Relaxed structures from a DFT study of these cases:
- atomic N on the Mo(110) surface; 1.8 N atoms/nm²
- subsurface interstitial N under the Mo(110) surface; 1.8 N atoms/nm²
- inward diffusion of N at the Mo(110) surface; 1.8 N atoms/nm²
- outward diffusion of N at the Mo(110) surface; 1.8 N atoms/nm²
- the transition state for diffusion of N into the Mo(110) surface; 1.8 N atoms/nm²

They can include metastable forms, forms that only their symmetry keeps from distorting, and reference structures, such as a clean host or a free molecule. Many lattices were held, and may come from another functional. Learned potentials proposed many of the starting structures, and made any amorphous part.

A slab (48 Mo and 1 N atoms), relaxed in rev-vdW-DF2 with the first 16 atoms held:
49
Lattice="7.7127 0 0 -2.5709 7.2716 0 0 0 24.6" pbc="T T F"
Mo 0 0 5.5
Mo 2.571 0.909 5.5
Mo 5.142 1.818 5.5
Mo 0 2.727 5.5
Mo 2.571 3.636 5.5
Mo 5.142 4.545 5.5
Mo 0 5.454 5.5
Mo 2.571 6.363 5.5
Mo 3.856 0 7.727
Mo 6.427 0.909 7.727
Mo 1.286 1.818 7.727
Mo 3.856 2.727 7.727
Mo -1.286 3.636 7.727
Mo 1.286 4.545 7.727
Mo 3.856 5.454 7.727
Mo -1.286 6.363 7.727
Mo 2.571 6.363 9.95
Mo 2.569 0.91 9.952
Mo 5.141 1.816 9.963
Mo 0 2.727 9.952
Mo 2.572 3.638 9.963
Mo 5.144 4.544 9.952
Mo 0.002 5.455 9.963
Mo 5.14 7.27 9.963
Mo 3.856 0.001 12.196
Mo 6.426 0.907 12.189
Mo 1.29 1.815 12.183
Mo 3.856 2.727 12.172
Mo 6.423 3.639 12.183
Mo 1.287 4.547 12.189
Mo 3.857 5.453 12.196
Mo -1.286 6.363 12.172
Mo 0.007 0.008 14.449
Mo 2.599 0.889 14.388
Mo 5.147 1.827 14.449
Mo 0 2.727 14.405
Mo 2.565 3.626 14.448
Mo 5.114 4.564 14.388
Mo -0.007 5.445 14.448
Mo 2.571 6.363 14.448
Mo 6.427 0.908 16.623
Mo 1.303 1.806 16.593
Mo 3.856 2.727 16.556
Mo 6.41 3.648 16.593
Mo 1.286 4.545 16.623
Mo 3.853 5.456 16.565
Mo -1.286 6.363 16.556
Mo 1.288 7.269 16.565
N 0.002 2.729 17.693

A slab (48 Mo and 1 N atoms), relaxed in rev-vdW-DF2 with the first 16 atoms held:
49
Lattice="7.7127 0 0 -2.5709 7.2716 0 0 0 24.6" pbc="T T F"
Mo 0 0 5.5
Mo 2.571 0.909 5.5
Mo 5.142 1.818 5.5
Mo 0 2.727 5.5
Mo 2.571 3.636 5.5
Mo 5.142 4.545 5.5
Mo 0 5.454 5.5
Mo 2.571 6.363 5.5
Mo 3.856 0 7.727
Mo 6.427 0.909 7.727
Mo 1.286 1.818 7.727
Mo 3.856 2.727 7.727
Mo -1.286 3.636 7.727
Mo 1.286 4.545 7.727
Mo 3.856 5.454 7.727
Mo -1.286 6.363 7.727
Mo 0.011 2.713 9.936
Mo 5.125 4.551 9.936
Mo 0.026 5.491 9.923
Mo 2.572 0.901 9.981
Mo 5.138 1.813 9.961
Mo 2.569 3.623 9.97
Mo 2.563 6.361 9.981
Mo 5.131 7.266 9.97
Mo -1.184 3.779 11.995
Mo 6.368 0.894 12.249
Mo 1.267 1.786 12.206
Mo 3.862 2.666 12.249
Mo 1.302 4.505 12.207
Mo 3.832 5.425 12.206
Mo -1.328 6.365 12.207
Mo 1.243 7.211 12.243
N 5.71 2.621 13.35
Mo 2.44 0.797 14.514
Mo -0.129 2.622 14.46
Mo 2.473 3.506 14.517
Mo 5.086 4.389 14.46
Mo -0.063 5.364 14.479
Mo 2.509 6.202 14.513
Mo 5.052 7.136 14.517
Mo 4.938 1.529 14.789
Mo 1.186 1.679 16.634
Mo 6.347 3.522 16.628
Mo 1.178 4.413 16.636
Mo 3.758 5.314 16.634
Mo -1.374 6.217 16.636
Mo 6.344 0.717 16.712
Mo 3.704 2.585 16.712
Mo 1.118 7.034 16.744

A slab (48 Mo and 1 N atoms), relaxed in rev-vdW-DF2 with the first 16 atoms held:
49
Lattice="7.7127 0 0 -2.5709 7.2716 0 0 0 24.6" pbc="T T F"
Mo 0 0 5.5
Mo 2.571 0.909 5.5
Mo 5.142 1.818 5.5
Mo 0 2.727 5.5
Mo 2.571 3.636 5.5
Mo 5.142 4.545 5.5
Mo 0 5.454 5.5
Mo 2.571 6.363 5.5
Mo 3.856 0 7.727
Mo 6.427 0.909 7.727
Mo 1.286 1.818 7.727
Mo 3.856 2.727 7.727
Mo -1.286 3.636 7.727
Mo 1.286 4.545 7.727
Mo 3.856 5.454 7.727
Mo -1.286 6.363 7.727
Mo -0.029 2.747 9.933
Mo 2.6 6.342 9.933
Mo 7.705 0.003 9.961
Mo 2.571 0.909 10.014
Mo 5.149 1.815 9.961
Mo 2.566 3.642 9.961
Mo 5.142 4.545 9.97
Mo 0.005 5.448 9.961
N 2.571 0.909 12.21
Mo 6.427 0.909 12.213
Mo 0.998 2.021 12.197
Mo 3.824 2.682 12.218
Mo 6.352 3.689 12.207
Mo 1.285 4.545 12.213
Mo 3.931 5.401 12.207
Mo -1.254 6.408 12.218
Mo 1.573 7.069 12.197
Mo 2.571 0.909 14.426
Mo 7.706 0.005 14.479
Mo 5.148 1.813 14.478
Mo -0.028 2.747 14.501
Mo 2.564 3.641 14.479
Mo 5.142 4.545 14.469
Mo 0.007 5.449 14.479
Mo 2.599 6.343 14.502
Mo 3.853 0.002 16.605
Mo 6.427 0.909 16.61
Mo 1.29 1.815 16.605
Mo 3.843 2.708 16.584
Mo 6.416 3.644 16.607
Mo 1.285 4.545 16.61
Mo 3.869 5.445 16.608
Mo -1.272 6.382 16.584

A slab (48 Mo and 1 N atoms), relaxed in rev-vdW-DF2 with the first 16 atoms held:
49
Lattice="7.7127 0 0 -2.5709 7.2716 0 0 0 24.6" pbc="T T F"
Mo 0 0 5.5
Mo 2.571 0.909 5.5
Mo 5.142 1.818 5.5
Mo 0 2.727 5.5
Mo 2.571 3.636 5.5
Mo 5.142 4.545 5.5
Mo 0 5.454 5.5
Mo 2.571 6.363 5.5
Mo 3.856 0 7.727
Mo 6.427 0.909 7.727
Mo 1.286 1.818 7.727
Mo 3.856 2.727 7.727
Mo -1.286 3.636 7.727
Mo 1.286 4.545 7.727
Mo 3.856 5.454 7.727
Mo -1.286 6.363 7.727
Mo 2.569 0.91 9.954
Mo 5.14 1.817 9.96
Mo 0.001 2.728 9.955
Mo 2.571 3.638 9.962
Mo 5.144 4.544 9.954
Mo 0.002 5.454 9.962
Mo 2.572 6.364 9.951
Mo 5.141 7.27 9.96
Mo 3.856 0.004 12.191
Mo 6.428 0.911 12.185
Mo 1.287 1.815 12.184
Mo 3.856 2.726 12.176
Mo 6.424 3.637 12.184
Mo 1.285 4.545 12.187
Mo 3.861 5.455 12.191
Mo -1.286 6.363 12.176
Mo 2.579 0.896 14.394
Mo 5.138 1.825 14.44
Mo -0.002 2.724 14.424
Mo 2.573 3.624 14.441
Mo 5.127 4.548 14.394
Mo -0.011 5.452 14.441
Mo 2.571 6.363 14.42
Mo -2.563 7.27 14.44
Mo 3.855 2.733 16.547
Mo -1.279 6.364 16.547
Mo 3.832 0.008 16.578
Mo 6.364 0.82 16.552
Mo 1.247 1.833 16.622
Mo -1.258 3.605 16.622
Mo 1.339 4.62 16.61
Mo 3.872 5.433 16.578
N 0.331 3.195 17.702

A slab (48 Mo and 1 N atoms), relaxed in rev-vdW-DF2 with the first 16 atoms held:
49
Lattice="7.7127 0 0 -2.5709 7.2716 0 0 0 24.6" pbc="T T F"
Mo 0 0 5.5
Mo 2.571 0.909 5.5
Mo 5.142 1.818 5.5
Mo 0 2.727 5.5
Mo 2.571 3.636 5.5
Mo 5.142 4.545 5.5
Mo 0 5.454 5.5
Mo 2.571 6.363 5.5
Mo 3.856 0 7.727
Mo 6.427 0.909 7.727
Mo 1.286 1.818 7.727
Mo 3.856 2.727 7.727
Mo -1.286 3.636 7.727
Mo 1.286 4.545 7.727
Mo 3.856 5.454 7.727
Mo -1.286 6.363 7.727
Mo -0.002 5.45 9.95
Mo 5.139 7.269 9.95
Mo 2.569 0.906 9.956
Mo 5.144 1.821 9.959
Mo -0.006 2.73 9.959
Mo 2.573 3.639 9.959
Mo 5.135 4.536 9.961
Mo 2.576 6.358 9.959
Mo 6.423 0.918 12.203
Mo 1.278 1.827 12.165
Mo 3.857 2.727 12.198
Mo 6.426 3.637 12.201
Mo 1.296 4.543 12.203
Mo 3.858 5.453 12.201
Mo -1.305 6.335 12.158
Mo 1.296 7.268 12.165
Mo 2.502 0.812 14.27
Mo 7.697 0.029 14.434
Mo 0.015 2.738 14.431
Mo 0.032 5.449 14.434
Mo 2.576 6.381 14.431
Mo 5.137 1.855 14.505
Mo 2.607 3.643 14.505
Mo 5.163 4.575 14.451
N 3.293 1.93 15.769
Mo 3.909 0.047 16.52
Mo 1.312 1.884 16.52
Mo -1.186 3.689 16.59
Mo 3.873 5.566 16.59
Mo -1.266 6.39 16.582
Mo 6.46 0.988 16.661
Mo 1.348 4.602 16.661
Mo 4.124 3.106 17.077

A slab (48 Mo and 1 N atoms), relaxed in rev-vdW-DF2 with the first 16 atoms held:
49
Lattice="7.7127 0 0 -2.5709 7.2716 0 0 0 24.6" pbc="T T F"
Mo 0 0 5.5
Mo 2.571 0.909 5.5
Mo 5.142 1.818 5.5
Mo 0 2.727 5.5
Mo 2.571 3.636 5.5
Mo 5.142 4.545 5.5
Mo 0 5.454 5.5
Mo 2.571 6.363 5.5
Mo 3.856 0 7.727
Mo 6.427 0.909 7.727
Mo 1.286 1.818 7.727
Mo 3.856 2.727 7.727
Mo -1.286 3.636 7.727
Mo 1.286 4.545 7.727
Mo 3.856 5.454 7.727
Mo -1.286 6.363 7.727
Mo 0 0 9.948
Mo 2.571 3.636 9.948
Mo 2.577 0.905 9.95
Mo 5.145 1.823 9.97
Mo -0.004 2.73 9.961
Mo 5.146 4.542 9.962
Mo -0.003 5.45 9.969
Mo 2.565 6.367 9.95
Mo 3.857 0 12.196
Mo 6.435 0.905 12.184
Mo 1.321 1.792 12.151
Mo 3.85 2.733 12.184
Mo -1.285 3.636 12.226
Mo 1.292 4.539 12.184
Mo 3.82 5.479 12.151
Mo -1.293 6.367 12.184
Mo 5.17 1.858 14.45
Mo 0.296 2.516 14.437
N -1.284 3.638 14.425
Mo 4.844 4.754 14.437
Mo -0.027 5.416 14.449
Mo 2.644 0.857 14.453
Mo 2.569 3.636 14.453
Mo 2.498 6.415 14.452
Mo -2.57 7.271 14.454
Mo 6.426 3.635 16.488
Mo 3.856 0 16.625
Mo 6.417 0.894 16.591
Mo 3.845 2.712 16.591
Mo 1.302 4.561 16.59
Mo -1.276 6.384 16.59
Mo 1.334 1.784 16.671
Mo 3.808 5.488 16.671
